Relaxed surfaces of Ti19N20 (Cmmm)

Miller indices refer to the conventional cell with roughly a = 6.0 Å, b = 6.0 Å, c = 42.1 Å. A slab's termination, or an adsorbate's site, needn't be the most stable one. Unless it was free, the lattice is the bulk crystal's, which may come from another functional.

A (113) slab (120 N and 114 Ti atoms), relaxed in r2SCAN with the first 84 atoms held:
234
Lattice="4.2188 0 0 0.0313 43.9984 0 0 0 26.8913" pbc="T T F"
N 1.073 10.237 11.267
Ti 3.182 10.243 11.269
Ti 1.077 25.336 11.39
N 1.068 3.544 11.46
Ti 3.177 3.547 11.46
N 3.154 25.486 11.483
Ti 1.086 18.971 11.68
N 3.194 18.989 11.701
N 1.094 40.847 11.651
Ti 3.203 40.857 11.655
N 1.088 34.153 11.843
Ti 3.197 34.165 11.846
Ti 1.074 12.261 11.876
N 3.183 12.272 11.878
N 1.077 27.436 12.021
Ti 3.185 27.454 12.042
Ti 1.068 5.568 12.067
N 3.177 5.578 12.071
N 1.117 20.939 12.239
Ti 3.194 21.089 12.331
Ti 1.094 42.878 12.261
N 3.203 42.881 12.262
N 1.074 14.294 12.487
Ti 3.183 14.306 12.489
Ti 1.089 36.182 12.453
N 3.198 36.188 12.454
Ti 1.079 29.499 12.642
N 3.193 29.492 12.646
N 1.068 7.602 12.678
Ti 3.178 7.609 12.681
N 1.063 0.91 12.871
Ti 3.172 0.91 12.871
Ti 1.068 16.323 13.09
N 3.182 16.327 13.097
N 1.089 38.217 13.063
Ti 3.199 38.21 13.062
Ti 1.068 9.637 13.29
N 3.177 9.63 13.288
N 1.084 31.525 13.257
Ti 3.193 31.513 13.252
N 3.789 22.736 13.448
Ti 3.194 24.726 13.423
N 1.117 24.902 13.429
Ti 1.063 2.94 13.481
N 3.172 2.937 13.48
N 1.066 18.386 13.708
Ti 3.174 18.36 13.715
N 3.198 40.241 13.671
Ti 1.089 40.251 13.674
N 1.068 11.665 13.899
Ti 3.176 11.655 13.895
N 3.193 33.547 13.863
Ti 1.084 33.557 13.867
Ti 1.086 26.852 14.047
N 1.063 4.971 14.091
Ti 3.172 4.961 14.088
N 3.194 26.826 14.054
N 3.143 20.31 14.333
Ti 1.066 20.486 14.339
N 0.472 22.476 14.314
N 1.089 42.275 14.282
Ti 3.198 42.272 14.281
Ti 1.068 13.699 14.51
N 3.176 13.687 14.505
N 1.083 35.582 14.475
Ti 3.193 35.575 14.473
Ti 1.062 7.002 14.7
N 3.171 6.995 14.699
N 1.079 28.885 14.666
Ti 3.192 28.889 14.672
Ti 1.057 0.303 14.892
N 3.166 0.303 14.891
N 1.068 15.72 15.116
Ti 3.182 15.713 15.12
Ti 1.083 37.603 15.081
N 3.192 37.61 15.084
N 1.063 9.024 15.308
Ti 3.172 9.03 15.31
Ti 1.078 30.906 15.273
N 3.187 30.918 15.276
Ti 1.066 24.123 15.431
N 1.057 2.331 15.5
Ti 3.167 2.334 15.501
N 3.143 24.273 15.524
N 3.21 26.693 7.479
Ti 1.109 26.794 7.631
N 1.095 42.244 7.59
N 3.246 20.353 7.689
N 3.185 13.632 7.809
Ti 1.093 20.358 7.818
N 1.091 35.519 7.773
Ti 3.204 42.304 7.756
Ti 3.201 35.591 7.938
N 3.179 6.932 7.991
Ti 1.075 13.697 7.975
N 1.102 28.687 7.979
N 3.173 0.164 8.197
Ti 1.07 7.001 8.157
Ti 3.208 28.658 8.175
N 1.17 22.106 8.301
Ti 1.064 0.134 8.386
N 1.077 15.547 8.425
N 3.201 37.444 8.381
Ti 3.187 22.227 8.537
N 1.071 8.851 8.599
Ti 3.186 15.52 8.615
N 3.206 30.713 8.558
Ti 1.091 37.413 8.575
Ti 1.094 30.647 8.737
N 1.065 2.159 8.784
Ti 3.18 8.824 8.788
Ti 3.175 2.095 8.969
N 3.191 17.522 9.027
N 1.092 39.416 8.993
N 3.182 10.827 9.196
Ti 1.076 17.432 9.189
N 1.093 32.679 9.184
Ti 3.202 39.336 9.152
Ti 3.203 32.607 9.318
N 3.177 4.112 9.4
Ti 1.072 10.754 9.362
N 3.856 23.96 9.408
Ti 3.228 25.847 9.416
N 1.136 26.14 9.418
Ti 1.067 4.043 9.543
Ti 1.094 41.35 9.497
Ti 3.195 19.456 9.588
N 1.081 19.578 9.625
N 3.204 41.456 9.564
Ti 3.183 12.753 9.724
Ti 1.091 34.652 9.676
N 3.2 34.726 9.742
N 1.073 12.864 9.791
Ti 3.178 6.08 9.911
N 1.069 6.154 9.972
N 3.209 28.053 10.039
Ti 1.1 28.115 10.089
N 1.095 43.482 10.242
N 3.161 21.542 10.331
N 0.555 23.7 10.314
Ti 3.204 43.482 10.283
Ti 1.073 21.772 10.406
N 1.091 36.773 10.436
Ti 1.075 14.886 10.522
N 3.185 14.882 10.472
Ti 3.2 36.753 10.472
Ti 1.07 8.177 10.7
N 3.18 8.187 10.654
N 1.092 30.114 10.651
Ti 3.204 30.101 10.685
Ti 1.065 1.521 10.909
N 3.174 1.516 10.862
N 1.076 16.923 11.093
Ti 3.191 16.947 11.129
Ti 1.091 38.837 11.091
N 3.201 38.814 11.052
N 3.199 32.135 11.235
Ti 1.089 32.115 11.26
Ti 1.06 17.757 15.661
N 3.16 17.783 15.709
N 1.086 39.628 15.689
Ti 3.196 39.633 15.66
Ti 3.189 32.932 15.832
Ti 1.061 11.048 15.874
N 3.171 11.06 15.908
N 1.08 32.946 15.872
N 1.067 26.238 16.044
Ti 3.179 26.292 16.023
Ti 1.06 4.337 16.055
N 3.169 4.363 16.097
N 1.118 19.788 16.226
Ti 1.087 41.658 16.243
N 3.197 41.663 16.285
Ti 3.221 19.987 16.42
Ti 1.082 34.993 16.447
N 1.059 13.107 16.523
Ti 3.167 13.113 16.479
N 3.191 34.989 16.492
N 1.061 6.399 16.714
Ti 3.17 6.409 16.67
Ti 1.071 28.309 16.653
N 3.184 28.306 16.69
N 1.088 43.697 16.91
Ti 3.198 43.695 16.866
N 3.154 15.134 17.199
Ti 1.041 15.208 17.249
N 1.084 37.022 17.181
Ti 3.193 37.108 17.238
N 3.17 8.434 17.397
N 1.111 23.774 17.407
Ti 3.146 23.757 17.384
N 1.077 30.324 17.363
Ti 3.186 30.41 17.425
Ti 1.06 8.537 17.458
N 3.167 1.723 17.591
Ti 3.123 17.274 17.605
N 3.503 21.747 17.639
Ti 1.086 39.142 17.603
Ti 1.058 1.826 17.655
N 1.001 17.197 17.709
N 3.195 39.067 17.743
Ti 3.168 10.545 17.81
Ti 1.081 32.432 17.772
Ti 1.074 25.691 17.932
N 3.189 32.351 17.931
Ti 3.169 3.843 17.999
N 1.059 10.469 17.971
Ti 0.983 19.21 18.124
N 0.077 20.996 18.144
N 3.182 25.608 18.115
N 1.059 3.764 18.157
Ti 3.196 41.082 18.175
N 2.968 19.013 18.344
Ti 1.054 12.47 18.386
Ti 3.191 34.355 18.353
N 1.087 41.02 18.364
Ti 3.185 27.649 18.548
N 1.082 34.321 18.543
Ti 1.06 5.769 18.575
N 3.162 12.442 18.576
N 1.073 27.621 18.738
N 3.169 5.735 18.767
Ti 1.088 43.042 18.765
Ti 3.158 14.298 19.012
Ti 1.082 36.173 18.988
N 3.197 43.013 18.953
Ti 3.17 7.589 19.206
N 1.048 14.367 19.177
Ti 1.075 29.471 19.179
N 3.193 36.244 19.154
N 3.186 29.536 19.342
Ti 3.166 0.872 19.397
N 1.059 7.656 19.373
N 1.057 0.932 19.562
